Relaxed structures from a DFT study of an O vacancy near the interface of amorphous SiO2 on amorphous InGaZnO4 (model 2)

They can include metastable forms and reference structures, such as a clean host or a free molecule. Learned potentials proposed many of the starting structures, and made any amorphous part.

A reaction's end (Ga20HIn20O149Si35Zn20, charge +1), relaxed in r2SCAN:
245
Lattice="11 0 0 0 11 0 0 0 26.7144" pbc="T T T"
O 7.005 1.4 0.149
In 8.418 5.744 0.139
In 0.049 8.986 0.095
O 3.565 9.06 0.099
Zn 9.04 1.115 0.262
O 7.278 3.905 0.529
Zn 10.735 3.482 0.656
O 6.736 6.879 0.757
O 6.878 9.463 0.877
Zn 5.942 0.136 1.04
O 9.789 10.5 0.993
Ga 2.581 10.507 1.11
Zn 2.727 7.565 1.251
O 9.76 7.762 1.296
O 3.993 6.228 1.698
O 4.26 0.003 1.814
O 9.539 2.365 1.793
Zn 2.363 2.53 1.772
O 1.499 9.145 1.813
O 1.023 4.048 2.045
O 9.093 5.286 2.121
O 1.646 0.82 2.161
In 8.531 9.193 2.287
Zn 10.725 6.519 2.386
Zn 10.585 0.701 2.466
In 7.908 3.401 2.609
In 5.745 6.639 2.621
O 1.509 6.814 2.949
O 3.571 3.324 2.962
In 2.861 5.233 3.204
O 6.608 1.962 3.358
O 7.496 7.614 3.469
Ga 4.577 10.235 3.497
O 8.957 10.798 3.541
O 6.766 5.039 3.661
Ga 1.649 8.562 3.655
O 3.552 8.725 3.721
In 0.084 3.596 3.846
O 6.384 10.161 3.755
Ga 8.505 5.947 3.867
Zn 4.83 2.377 4.036
Zn 1.928 0.802 4.29
O 0.176 1.614 4.253
Ga 7.37 0.641 4.443
O 9.153 4.039 4.422
O 4.452 6.239 4.433
O 10.087 6.702 4.435
O 3.869 0.61 4.504
O 0.926 9.989 4.62
O 1.562 4.629 5.093
Zn 6.898 8.657 5.131
Zn 10.089 0.074 5.166
Ga 5.737 5.123 5.351
Ga 3.731 7.698 5.476
O 4.576 3.622 5.609
O 1.803 7.76 5.559
O 8.636 1.327 5.657
O 5.042 9.002 5.973
In 0.255 6.325 6.145
O 6.657 6.719 6.135
O 8.323 9.557 6.102
O 6.18 0.952 6.242
Ga 2.777 3.6 6.15
O 2.365 1.784 6.293
In 9.03 3.229 6.434
O 7.044 4.211 6.429
In 4.307 0.066 6.53
Ga 1.096 9.464 6.473
O 10.993 10.956 6.937
O 3.988 6.659 7.049
O 9.554 5.296 7.135
Zn 7.857 0.377 7.301
Zn 6.145 2.675 7.286
Ga 7.737 5.782 7.342
O 2.697 9.871 7.269
Ga 0.891 1.471 7.426
O 10.89 3.009 7.423
Zn 5.577 7.74 7.508
O 10.872 8.305 7.451
Ga 9.052 8.827 7.588
O 2.81 4.102 7.908
O 8.038 2.259 8.147
O 1.067 6.084 8.202
Ga 2.971 5.939 8.374
O 8.203 7.393 8.367
O 4.415 0.619 8.6
Zn 10.983 4.499 8.675
O 8.369 10.116 8.792
Zn 3.331 2.493 8.879
O 5.402 3.059 9.023
O 1.655 1.425 9.105
O 7.182 5.242 9.088
O 5.414 8.739 9.066
Ga 0.656 7.809 9.241
In 3.533 9.712 9.185
O 2.568 7.746 9.559
Ga 8.588 2.703 9.826
O 4.154 5.746 9.831
Ga 8.702 6.177 9.835
Ga 5.644 4.643 9.938
O 0.493 9.571 10.041
Zn 9.829 10.574 10.021
O 9.943 1.506 10.191
O 9.484 4.385 10.163
O 10.322 7.065 10.257
In 7.029 8.961 10.308
In 5.266 1.343 10.442
Ga 0.677 1.992 10.53
O 3.675 2.635 10.859
O 1.026 3.808 10.861
O 7.344 2.173 11.124
Ga 3.68 7.086 11.135
O 3.482 10.597 11.069
O 7.867 7.133 11.196
O 6.091 10.632 11.336
O 8.725 9.753 11.535
Ga 2.728 3.91 11.67
In 1.556 10.119 11.746
O 5.893 4.746 11.775
Zn 10.57 4.69 11.922
O 5.282 7.869 11.881
O 0.894 1.104 12.115
O 2.955 5.688 12.24
In 9.642 7.958 12.258
O 2.689 8.271 12.288
In 7.646 0.423 12.437
Zn 6.914 3.402 12.702
In 6.665 6.428 12.784
In 4.389 9.656 12.761
O 10.744 6.307 12.883
Zn 1.439 7.051 13.153
O 0.282 9.074 13.308
O 2.596 3.413 13.448
O 6.18 1.837 13.505
O 8.056 4.761 13.582
O 10.338 3.51 13.659
O 2.43 10.49 13.816
O 8.977 0.763 13.875
In 0.933 2.117 13.894
O 8.133 7.603 13.85
O 5.563 10.478 14.227
In 3.449 5.094 14.255
O 5.251 6.24 14.437
Si 1.12 9.861 14.491
Si 9.165 4.135 14.617
Si 5.602 0.997 14.775
O 0.158 0.077 15.017
O 2.135 6.502 15.075
Si 9.518 0.007 15.16
O 4.158 1.568 15.271
Si 8.12 8.147 15.367
O 8.936 9.525 15.354
O 8.3 3.057 15.475
Si 5.268 7.25 15.736
O 3.984 8.235 15.682
O 1.609 2.468 15.75
O 9.82 5.059 15.824
O 6.557 8.182 15.821
O 1.397 8.918 15.772
O 6.6 1.151 16.064
Si 3.137 2.437 16.145
Si 2.469 7.755 16.055
O 3.822 4.023 16.177
O 9.192 0.803 16.523
Si 7.981 1.866 16.508
O 8.803 7.285 16.546
O 5.092 6.232 16.994
Si 9.298 5.88 17.119
Si 4.621 4.755 17.439
O 2.443 7.455 17.64
O 3.136 2.002 17.695
O 5.865 3.852 17.849
O 8.142 5.093 17.927
O 7.96 2.426 18.029
O 10.369 6.274 18.304
O 0.718 0.818 18.463
Si 7.339 3.822 18.513
O 3.644 4.855 18.701
Si 1.996 1.817 18.809
Si 2.524 7.946 19.172
O 1.373 3.231 19.309
O 2.951 9.488 19.36
O 9.814 9.813 19.411
Si 10.868 0.092 19.646
Si 10.864 6.573 19.791
O 1.055 7.63 19.807
O 2.874 1.116 19.986
O 3.573 7.085 20.031
O 7.299 3.866 20.124
Si 3.795 5.5 20.183
O 9.976 1.204 20.442
Si 2.59 10.612 20.489
O 0.132 5.203 20.596
Si 1.277 4.018 20.719
O 0.992 10.5 20.661
O 5.256 5.337 20.794
O 9.702 7.51 20.777
Si 9.174 9.219 20.808
O 2.66 4.781 21.076
Si 6.465 4.453 21.38
H 9.482 7.179 21.706
O 1.006 2.901 21.844
Si 9.437 0.73 21.903
O 3.336 10.407 21.873
O 7.815 0.581 21.951
O 9.91 10.123 21.988
O 7.415 5.426 22.236
O 5.802 9.79 22.204
Si 7.389 10.007 22.237
O 5.837 3.266 22.26
Si 4.532 10.528 22.929
O 10.025 1.682 23.042
O 5.009 1.024 23.29
Si 0.51 2.323 23.263
O 8.841 7.345 23.293
O 9.676 4.96 23.442
Si 5.332 2.567 23.612
Si 8.278 5.79 23.553
O 7.918 9.688 23.741
O 1.388 1.208 24.051
O 3.948 3.226 24.189
O 0.59 3.529 24.309
O 0.958 6.048 24.304
O 4.003 9.839 24.274
Si 8.93 8.59 24.402
Si 10.83 4.914 24.564
O 6.485 2.777 24.743
O 3.272 7.324 24.788
O 10.384 9.032 24.836
O 7.573 5.593 24.942
Si 4.062 8.635 25.347
Si 2.115 6.366 25.402
O 5.64 8.284 25.446
Si 1.223 1.246 25.69
Si 3.486 3.473 25.723
O 8.197 8.081 25.768
O 2.804 4.93 25.875
O 10.257 4.912 26.092
O 10.798 1.818 26.201
O 2.398 2.335 26.283
O 1.555 10.78 26.267
Si 6.399 2.864 26.374
O 1.375 7.129 26.615
Si 6.782 8.214 26.555
O 4.795 3.148 26.662

A reaction's end (Ga20HIn20O149Si35Zn20, charge +1), relaxed in r2SCAN:
245
Lattice="11 0 0 0 11 0 0 0 26.7144" pbc="T T T"
O 7.008 1.401 0.148
In 8.396 5.72 0.128
In 0.06 9.031 0.073
O 3.575 9.096 0.092
Zn 9.038 1.146 0.263
O 7.277 3.899 0.528
Zn 10.737 3.52 0.656
O 6.751 6.885 0.787
O 6.849 9.473 0.969
O 9.793 10.526 0.973
Zn 5.969 0.182 1.124
Ga 2.592 10.533 1.109
Zn 2.733 7.595 1.25
O 9.816 7.811 1.313
O 4.001 6.261 1.698
O 4.26 0.026 1.835
O 9.542 2.392 1.79
Zn 2.366 2.556 1.775
O 1.514 9.173 1.809
O 1.026 4.074 2.048
O 1.646 0.847 2.146
O 9.092 5.31 2.111
In 8.562 9.204 2.304
Zn 10.736 6.524 2.381
Zn 10.589 0.729 2.459
In 7.907 3.414 2.618
In 5.747 6.663 2.642
O 3.589 3.352 2.944
O 1.52 6.835 2.938
In 2.869 5.255 3.203
O 6.602 1.959 3.337
O 7.51 7.629 3.483
Ga 4.574 10.246 3.513
O 8.962 10.824 3.535
O 6.768 5.051 3.663
Ga 1.651 8.579 3.652
O 3.554 8.736 3.729
O 6.38 10.179 3.778
In 0.088 3.618 3.851
Ga 8.511 5.961 3.866
Zn 4.826 2.388 4.034
O 0.179 1.633 4.245
Zn 1.927 0.818 4.296
O 9.152 4.05 4.417
O 4.454 6.253 4.437
O 10.101 6.701 4.429
O 3.867 0.625 4.514
Ga 7.364 0.658 4.454
O 0.928 10.005 4.617
O 1.569 4.644 5.091
Zn 6.9 8.671 5.143
Zn 10.091 0.092 5.163
Ga 5.738 5.132 5.355
Ga 3.728 7.712 5.484
O 4.574 3.634 5.602
O 1.8 7.773 5.557
O 8.638 1.345 5.655
O 5.042 9.012 5.981
O 6.654 6.728 6.137
O 8.331 9.572 6.102
O 6.184 0.965 6.242
Ga 2.778 3.614 6.154
In 0.255 6.337 6.152
O 2.361 1.799 6.291
In 9.033 3.244 6.439
O 7.044 4.218 6.429
In 4.311 0.074 6.538
Ga 1.095 9.476 6.472
O 10.993 10.969 6.932
O 3.985 6.667 7.05
O 9.552 5.307 7.13
Zn 7.866 0.389 7.306
Zn 6.152 2.683 7.294
Ga 7.737 5.792 7.342
O 2.697 9.879 7.27
Ga 0.891 1.483 7.428
O 10.894 3.023 7.422
Zn 5.576 7.744 7.515
O 10.872 8.315 7.45
Ga 9.051 8.837 7.592
O 2.813 4.113 7.911
O 8.042 2.268 8.148
O 1.065 6.09 8.202
Ga 2.97 5.952 8.38
O 8.2 7.401 8.366
O 4.417 0.62 8.604
Zn 10.995 4.5 8.692
O 8.368 10.124 8.795
Zn 3.334 2.501 8.882
O 5.401 3.062 9.025
O 1.66 1.43 9.102
O 7.18 5.248 9.085
O 5.412 8.742 9.071
Ga 0.654 7.815 9.242
In 3.53 9.714 9.189
O 2.566 7.747 9.558
Ga 8.588 2.702 9.832
O 4.157 5.754 9.831
Ga 8.7 6.18 9.835
Ga 5.644 4.646 9.938
O 0.494 9.576 10.039
Zn 9.826 10.574 10.032
O 9.947 1.508 10.184
O 9.481 4.387 10.162
O 10.318 7.071 10.253
In 7.025 8.96 10.317
In 5.263 1.341 10.45
Ga 0.681 1.989 10.53
O 1.026 3.809 10.849
O 3.673 2.635 10.861
O 7.343 2.164 11.124
Ga 3.683 7.083 11.143
O 3.481 10.595 11.075
O 7.864 7.13 11.196
O 6.087 10.629 11.342
O 8.722 9.75 11.539
Ga 2.724 3.909 11.671
O 5.891 4.743 11.772
In 1.555 10.114 11.751
Zn 10.564 4.68 11.923
O 5.283 7.867 11.889
O 0.894 1.099 12.113
O 2.96 5.682 12.245
In 9.64 7.953 12.263
O 2.687 8.266 12.288
In 7.638 0.416 12.451
Zn 6.907 3.395 12.7
In 6.666 6.421 12.788
In 4.386 9.652 12.772
O 10.746 6.302 12.873
Zn 1.442 7.038 13.157
O 0.28 9.068 13.308
O 2.586 3.405 13.446
O 6.172 1.834 13.51
O 10.331 3.494 13.641
O 8.057 4.752 13.563
O 8.133 7.597 13.849
O 2.426 10.484 13.818
O 8.986 0.763 13.87
In 0.926 2.108 13.895
O 5.572 10.473 14.231
In 3.449 5.075 14.264
O 5.254 6.217 14.44
Si 1.117 9.85 14.495
Si 9.161 4.125 14.602
Si 5.6 0.993 14.783
O 0.154 0.064 15.023
O 2.135 6.489 15.068
Si 9.513 0.005 15.161
O 4.15 1.55 15.276
O 8.914 9.531 15.348
Si 8.126 8.136 15.37
O 8.292 3.051 15.462
Si 5.269 7.229 15.739
O 3.987 8.218 15.672
O 1.603 2.455 15.751
O 9.823 5.051 15.793
O 6.564 8.151 15.83
O 1.401 8.903 15.77
O 6.596 1.155 16.072
Si 2.472 7.739 16.053
Si 3.129 2.415 16.155
O 3.819 3.997 16.188
O 9.189 0.806 16.522
Si 7.98 1.872 16.51
O 8.841 7.286 16.532
O 5.078 6.214 16.996
Si 9.329 5.871 17.102
Si 4.615 4.738 17.449
O 2.451 7.432 17.633
O 3.118 1.96 17.699
O 5.867 3.848 17.865
O 8.14 5.104 17.891
O 7.971 2.44 18.029
O 10.429 6.208 18.252
O 0.71 0.77 18.51
Si 7.352 3.842 18.51
O 3.631 4.829 18.705
Si 1.991 1.785 18.828
Si 2.499 7.91 19.172
O 1.365 3.193 19.321
O 2.946 9.455 19.352
O 9.765 9.861 19.581
Si 10.89 0.062 19.718
Si 10.791 6.583 19.782
O 1.039 7.604 19.795
O 2.875 1.081 19.999
O 3.562 7.062 20.032
O 7.325 3.901 20.123
Si 3.78 5.478 20.187
O 10.064 1.203 20.544
Si 2.612 10.569 20.489
O 0.116 5.192 20.564
O 9.623 7.452 20.594
Si 1.246 4.027 20.705
O 1.017 10.446 20.713
O 5.243 5.318 20.793
Si 9.182 8.986 20.849
O 2.647 4.755 21.078
Si 6.478 4.473 21.38
O 7.87 0.503 21.892
O 0.963 2.92 21.852
O 3.371 10.369 21.868
Si 9.453 0.774 21.963
O 5.873 3.26 22.249
O 5.833 9.758 22.166
Si 7.42 9.947 22.24
O 10.03 10.117 22.179
O 7.387 5.456 22.259
Si 4.578 10.514 22.907
O 9.989 1.724 23.119
H 10.429 9.822 23.056
O 5.052 1.014 23.25
Si 0.494 2.378 23.283
O 9.678 5.043 23.449
O 8.745 7.432 23.378
Si 8.272 5.863 23.544
Si 5.353 2.561 23.593
O 7.882 9.772 23.791
O 1.359 1.236 24.051
O 3.963 3.209 24.174
O 0.586 3.581 24.323
O 0.978 6.094 24.298
O 4.059 9.845 24.266
Si 8.849 8.639 24.46
Si 10.833 4.977 24.561
O 6.496 2.767 24.738
O 10.336 9.167 24.739
O 3.315 7.342 24.791
O 7.571 5.628 24.944
Si 2.143 6.393 25.391
Si 4.098 8.655 25.354
O 5.676 8.306 25.486
Si 1.22 1.275 25.694
Si 3.497 3.484 25.704
O 2.822 4.948 25.853
O 8.229 8.18 25.878
O 10.274 4.964 26.098
O 10.799 1.851 26.206
O 2.402 2.354 26.271
O 1.55 10.799 26.258
Si 6.401 2.86 26.366
O 1.393 7.18 26.588
Si 6.784 8.244 26.627
O 4.799 3.157 26.65

A reaction's end (Ga20HIn20O149Si35Zn20, charge +1), relaxed in r2SCAN:
245
Lattice="11 0 0 0 11 0 0 0 26.7144" pbc="T T T"
O 4.796 3.049 0
In 10.941 8.972 0.028
O 7.013 1.425 0.13
O 3.388 8.992 0.134
In 8.42 5.825 0.155
Zn 9.02 1.14 0.257
O 7.249 3.954 0.551
Zn 10.668 3.521 0.682
O 6.695 6.937 0.73
Zn 5.869 0.246 1.041
O 6.656 9.485 0.993
O 9.711 10.488 0.97
Ga 2.475 10.487 1.091
Zn 2.566 7.505 1.226
O 9.646 7.716 1.211
O 3.931 6.27 1.724
O 4.169 0.014 1.773
O 9.5 2.372 1.83
Zn 2.291 2.522 1.784
O 1.347 9.139 1.788
O 0.981 4.057 2.056
O 9.065 5.294 2.136
O 1.569 0.81 2.157
In 8.435 9.203 2.237
Zn 10.658 6.552 2.374
Zn 10.522 0.688 2.469
In 7.86 3.425 2.607
In 5.704 6.669 2.596
O 1.446 6.82 2.936
O 3.515 3.327 2.952
In 2.82 5.241 3.207
O 6.555 1.964 3.322
O 7.454 7.632 3.462
Ga 4.517 10.254 3.451
O 8.904 10.783 3.527
Ga 1.581 8.578 3.637
O 6.723 5.062 3.658
O 3.476 8.76 3.715
In 0.03 3.597 3.84
O 6.315 10.18 3.777
Ga 8.461 5.966 3.874
Zn 4.784 2.392 4.022
Zn 1.879 0.808 4.282
O 0.133 1.621 4.269
Ga 7.324 0.653 4.42
O 9.11 4.062 4.433
O 4.417 6.263 4.43
O 10.04 6.736 4.435
O 3.82 0.626 4.479
O 0.865 9.999 4.619
O 1.52 4.637 5.093
Zn 6.853 8.68 5.122
Zn 10.042 0.076 5.16
Ga 5.699 5.148 5.35
Ga 3.683 7.719 5.459
O 1.756 7.773 5.547
O 8.591 1.337 5.632
O 4.538 3.642 5.593
O 4.995 9.012 5.971
Ga 2.743 3.609 6.145
In 0.222 6.335 6.131
O 6.635 6.736 6.144
O 8.282 9.564 6.11
O 6.14 0.97 6.236
O 2.341 1.79 6.297
In 8.996 3.237 6.425
O 7.005 4.228 6.436
In 4.265 0.083 6.503
Ga 1.055 9.476 6.467
O 10.954 10.969 6.944
O 3.952 6.67 7.034
O 9.525 5.312 7.138
Zn 7.825 0.378 7.28
Zn 6.116 2.681 7.279
O 2.658 9.885 7.259
Ga 0.867 1.479 7.428
O 10.858 3.012 7.416
Ga 7.705 5.792 7.354
Zn 5.534 7.756 7.494
O 10.844 8.317 7.46
Ga 9.023 8.831 7.587
O 2.781 4.106 7.907
O 8.029 2.259 8.133
O 1.052 6.101 8.192
Ga 2.955 5.941 8.366
O 8.179 7.404 8.395
O 4.389 0.627 8.581
Zn 10.974 4.513 8.644
O 8.362 10.131 8.789
Zn 3.313 2.507 8.892
O 5.382 3.063 9.018
O 1.632 1.447 9.11
O 7.183 5.232 9.11
O 5.399 8.744 9.062
Ga 0.654 7.817 9.237
In 3.515 9.72 9.163
O 2.567 7.752 9.555
Ga 8.601 2.712 9.799
O 4.146 5.747 9.819
Ga 8.711 6.172 9.841
Ga 5.631 4.641 9.943
O 0.523 9.581 10.05
Zn 9.857 10.57 9.98
O 9.506 4.387 10.148
O 9.937 1.506 10.226
O 10.328 7.072 10.261
In 7.039 8.937 10.287
In 5.254 1.321 10.421
Ga 0.675 2.011 10.552
O 3.688 2.645 10.879
O 1.057 3.819 10.875
O 3.507 10.623 11.049
O 7.341 2.18 11.076
Ga 3.696 7.105 11.114
O 7.891 7.12 11.217
O 6.127 10.625 11.317
O 8.765 9.734 11.507
Ga 2.755 3.935 11.688
O 5.857 4.763 11.791
O 5.314 7.865 11.848
In 1.585 10.145 11.759
Zn 10.607 4.699 11.911
O 0.927 1.123 12.133
O 2.972 5.729 12.239
In 9.666 7.953 12.266
O 2.73 8.306 12.283
In 7.733 0.438 12.352
Zn 6.872 3.381 12.651
In 4.445 9.67 12.711
In 6.686 6.433 12.799
O 10.791 6.311 12.882
Zn 1.459 7.117 13.176
O 0.334 9.066 13.353
O 6.28 1.767 13.46
O 2.622 3.491 13.481
O 8.053 4.702 13.53
O 10.327 3.401 13.571
O 2.458 10.531 13.818
O 8.944 0.647 13.912
In 1.01 2.128 13.925
O 8.18 7.583 13.885
In 3.485 5.202 14.249
O 5.552 10.435 14.241
Si 9.16 4.031 14.529
O 5.277 6.37 14.466
Si 1.165 9.898 14.515
Si 5.664 0.963 14.733
O 0.189 0.117 15.019
O 4.246 1.65 15.144
O 2.195 6.597 15.133
Si 9.553 10.958 15.193
Si 8.22 8.094 15.416
O 9.091 9.441 15.448
O 8.311 3 15.457
O 9.884 4.961 15.669
O 1.739 2.504 15.776
Si 5.328 7.346 15.793
O 4.037 8.326 15.825
O 1.456 9.005 15.831
O 6.664 8.211 15.895
O 6.619 1.1 16.055
Si 3.291 2.526 16.07
O 3.953 4.118 16.125
Si 2.514 7.837 16.135
Si 7.989 1.825 16.514
O 8.896 7.157 16.55
O 9.215 0.771 16.55
Si 9.478 5.739 17.009
O 5.136 6.325 17.042
Si 4.711 4.826 17.435
O 3.451 2.124 17.626
O 2.405 7.545 17.742
O 6.001 3.989 17.821
O 7.939 2.388 18.032
O 8.433 4.984 17.994
O 10.789 5.986 17.985
O 1.071 0.876 18.154
Si 7.44 3.825 18.54
Si 2.292 1.849 18.687
O 3.71 4.878 18.688
O 10.509 9.671 18.721
Si 0.089 0.144 19.186
O 1.531 3.156 19.255
Si 2.473 7.966 19.283
Si 10.828 6.324 19.546
O 2.99 9.444 19.585
O 9.867 0.943 19.877
O 3.125 1.101 19.866
O 0.85 7.747 19.857
O 9.576 7.292 19.979
Si 10.33 8.737 20.035
O 7.32 3.886 20.148
Si 3.803 5.419 20.216
O 3.301 6.954 20.184
O 0.282 5.111 20.468
Si 2.641 10.727 20.54
O 1.024 10.754 20.494
Si 1.368 3.884 20.686
O 5.286 5.385 20.784
O 2.775 4.554 21.107
Si 9.402 0.294 21.309
O 9.845 9.655 21.253
O 7.798 0.259 21.43
Si 6.473 4.471 21.41
H 7.406 8.775 21.393
O 0.947 2.802 21.779
O 3.159 10.638 22.027
O 5.776 3.272 22.248
Si 7.198 9.945 22.236
O 7.388 5.397 22.323
O 10.111 1.076 22.516
O 5.609 9.982 22.455
Si 0.23 2.111 23.061
Si 4.338 10.685 23.131
O 8.367 7.638 23.333
O 9.748 5.575 23.441
O 4.798 1.17 23.543
Si 8.204 6.046 23.568
Si 5.276 2.705 23.67
O 8.005 10.06 23.659
O 10.597 3.277 23.945
O 1.259 1.333 24.045
O 3.955 3.47 24.259
O 1.153 5.457 24.349
Si 8.77 8.808 24.383
O 3.752 9.878 24.382
Si 10.669 4.796 24.483
O 6.479 2.894 24.753
O 3.15 7.269 24.796
O 10.3 9.029 24.773
O 7.588 5.7 24.986
Si 2.083 6.21 25.449
Si 3.893 8.608 25.374
O 5.487 8.333 25.47
Si 1.165 1.3 25.679
Si 3.505 3.507 25.815
O 8.047 8.453 25.801
O 10.178 4.836 26.043
O 10.768 1.864 26.249
O 2.352 2.382 26.25
O 2.907 4.96 26.152
O 1.495 10.823 26.231
Si 6.409 2.897 26.384
O 1.224 7.037 26.543
Si 6.644 8.309 26.574

A reaction's end (Ga20HIn20O149Si35Zn20, charge +1), relaxed in r2SCAN:
245
Lattice="11 0 0 0 11 0 0 0 26.7144" pbc="T T T"
In 8.387 5.75 0.105
In 0.126 9.051 0.122
O 3.642 9.084 0.12
O 7.07 1.404 0.193
Zn 9.086 1.134 0.272
O 7.289 3.919 0.509
Zn 10.752 3.526 0.63
O 6.716 6.955 0.733
O 6.934 9.557 1
O 9.857 10.538 1.032
Ga 2.668 10.552 1.127
Zn 2.766 7.595 1.254
O 9.841 7.808 1.31
Zn 6.165 0.338 1.51
Zn 2.385 2.567 1.747
O 4.012 6.24 1.697
O 9.576 2.409 1.803
O 1.571 9.184 1.817
O 4.324 0.015 1.869
O 1.037 4.083 2.038
O 9.077 5.323 2.09
O 1.697 0.854 2.171
In 8.617 9.191 2.327
Zn 10.745 6.496 2.365
Zn 10.636 0.736 2.464
In 7.911 3.405 2.587
In 5.759 6.651 2.62
O 3.609 3.348 2.929
O 1.523 6.83 2.929
O 6.597 1.861 3.226
In 2.871 5.246 3.198
O 7.512 7.61 3.474
Ga 4.557 10.213 3.538
O 6.764 5.023 3.64
O 8.95 10.818 3.56
Ga 1.651 8.566 3.655
O 3.552 8.702 3.741
In 0.082 3.608 3.826
O 6.375 10.173 3.766
Ga 8.514 5.944 3.856
Zn 4.822 2.357 4.015
O 0.183 1.628 4.243
Zn 1.938 0.817 4.3
O 9.144 4.041 4.398
O 4.457 6.238 4.433
O 10.104 6.688 4.418
O 3.875 0.609 4.534
Ga 7.366 0.634 4.482
O 0.93 9.997 4.615
O 1.569 4.632 5.075
Zn 6.903 8.649 5.137
Zn 10.098 0.104 5.162
Ga 5.737 5.118 5.338
Ga 3.728 7.694 5.485
O 4.582 3.608 5.585
O 1.797 7.762 5.561
O 8.641 1.36 5.654
O 5.044 9.007 5.971
Ga 2.781 3.607 6.138
In 0.251 6.33 6.15
O 6.651 6.723 6.121
O 8.313 9.576 6.104
O 6.192 0.964 6.222
O 2.352 1.797 6.282
In 9.038 3.255 6.439
O 7.042 4.215 6.416
In 4.322 0.06 6.548
Ga 1.093 9.472 6.472
O 10.992 10.97 6.928
O 9.544 5.309 7.118
O 3.989 6.665 7.054
Zn 7.876 0.4 7.314
Zn 6.149 2.686 7.291
Ga 7.73 5.794 7.332
O 2.695 9.874 7.27
Ga 0.888 1.486 7.424
O 10.893 3.028 7.429
O 10.863 8.317 7.447
Zn 5.58 7.744 7.513
Ga 9.043 8.841 7.591
O 2.818 4.115 7.892
O 8.035 2.275 8.146
O 1.058 6.088 8.201
Ga 2.962 5.952 8.377
O 8.187 7.403 8.353
O 4.418 0.621 8.602
Zn 0.002 4.497 8.714
O 8.362 10.127 8.795
Zn 3.329 2.509 8.874
O 5.393 3.064 9.019
O 1.659 1.433 9.098
O 7.165 5.253 9.073
O 5.405 8.752 9.063
Ga 0.642 7.82 9.242
In 3.519 9.717 9.194
O 2.554 7.752 9.558
Ga 8.575 2.706 9.834
O 4.14 5.754 9.832
Ga 8.682 6.186 9.83
Ga 5.631 4.651 9.932
O 0.482 9.582 10.041
Zn 9.812 10.579 10.04
O 9.941 1.514 10.171
O 9.464 4.393 10.16
O 10.299 7.078 10.243
In 7.006 8.967 10.325
In 5.248 1.349 10.456
Ga 0.674 1.995 10.521
O 1.012 3.821 10.827
O 3.66 2.65 10.853
O 7.329 2.168 11.124
Ga 3.666 7.089 11.146
O 3.468 10.605 11.076
O 7.846 7.136 11.19
O 6.07 10.636 11.348
O 8.704 9.758 11.542
Ga 2.709 3.923 11.665
O 5.879 4.75 11.764
In 1.54 10.122 11.754
Zn 10.548 4.687 11.919
O 5.267 7.877 11.886
O 0.882 1.11 12.106
O 2.944 5.693 12.246
In 9.621 7.959 12.262
O 2.673 8.277 12.289
In 7.615 0.423 12.462
Zn 6.891 3.404 12.7
In 6.646 6.427 12.789
In 4.367 9.66 12.78
O 10.734 6.312 12.862
Zn 1.424 7.056 13.166
O 0.264 9.074 13.31
O 2.561 3.417 13.436
O 6.144 1.848 13.508
O 8.042 4.767 13.549
O 10.313 3.508 13.631
O 8.11 7.611 13.841
O 2.405 10.496 13.818
O 8.979 0.792 13.859
In 0.903 2.116 13.89
O 5.547 10.492 14.238
In 3.419 5.083 14.272
O 5.231 6.221 14.441
Si 1.097 9.861 14.498
Si 9.143 4.141 14.594
Si 5.574 1.014 14.789
O 0.131 0.074 15.02
O 2.111 6.505 15.071
Si 9.489 0.028 15.156
O 4.127 1.573 15.288
O 8.868 9.562 15.326
O 8.269 3.069 15.447
Si 8.107 8.153 15.363
O 1.575 2.47 15.743
Si 5.245 7.233 15.742
O 3.967 8.227 15.67
O 9.804 5.068 15.78
O 6.547 8.147 15.831
O 1.383 8.918 15.774
O 6.576 1.179 16.072
Si 2.452 7.752 16.062
Si 3.095 2.432 16.165
O 3.774 4.018 16.201
O 9.168 0.831 16.515
Si 7.96 1.899 16.509
O 8.852 7.317 16.513
O 5.042 6.226 17
Si 9.31 5.892 17.089
Si 4.583 4.751 17.461
O 2.43 7.446 17.64
O 3.071 1.983 17.709
O 5.84 3.854 17.844
O 8.092 5.142 17.849
O 7.957 2.479 18.022
O 10.402 6.199 18.249
O 0.649 0.819 18.49
Si 7.324 3.88 18.492
O 3.628 4.836 18.737
Si 1.931 1.817 18.829
Si 2.455 7.918 19.185
O 1.32 3.233 19.319
O 2.875 9.47 19.368
O 9.728 9.856 19.433
Si 10.8 0.087 19.668
Si 10.733 6.599 19.784
O 0.999 7.597 19.798
O 2.802 1.1 20
O 3.528 7.078 20.042
O 7.289 3.97 20.101
Si 3.743 5.494 20.219
O 9.938 1.185 20.513
O 9.56 7.487 20.549
Si 2.511 10.593 20.489
O 0.052 5.209 20.579
Si 1.187 4.045 20.715
O 0.916 10.484 20.695
Si 9.184 9.052 20.779
O 5.194 5.339 20.865
O 2.59 4.777 21.09
Si 6.475 4.52 21.389
O 0.909 2.917 21.845
Si 9.407 0.65 21.944
O 3.283 10.4 21.866
O 7.777 0.523 21.974
O 9.785 10.008 22.047
Si 7.343 9.937 22.053
O 7.41 5.513 22.241
O 5.753 9.762 22.213
O 5.93 3.287 22.272
Si 4.485 10.557 22.898
O 10.01 1.583 23.1
O 4.997 1.046 23.226
Si 0.467 2.318 23.268
O 9.71 5.045 23.438
O 8.865 7.438 23.381
Si 8.32 5.883 23.522
Si 5.376 2.573 23.593
O 7.739 9.643 23.783
O 1.402 1.238 24.053
O 4.007 3.252 24.186
O 0.538 3.527 24.317
O 1.05 6.046 24.306
H 6.905 9.381 24.258
O 3.981 9.879 24.263
Si 9 8.617 24.466
Si 10.864 4.96 24.553
O 6.523 2.713 24.746
O 3.421 7.33 24.835
O 7.591 5.671 24.913
O 10.392 9.22 24.863
Si 2.206 6.39 25.399
O 5.774 8.554 25.427
Si 4.127 8.706 25.358
Si 1.265 1.272 25.691
Si 3.542 3.489 25.719
O 8.243 8.222 25.846
O 2.875 4.952 25.887
O 10.283 4.978 26.087
O 10.843 1.829 26.231
O 2.431 2.371 26.275
O 1.629 10.813 26.28
Si 6.437 2.832 26.372
O 1.444 7.191 26.577
Si 6.828 8.353 26.646
O 4.837 3.132 26.662
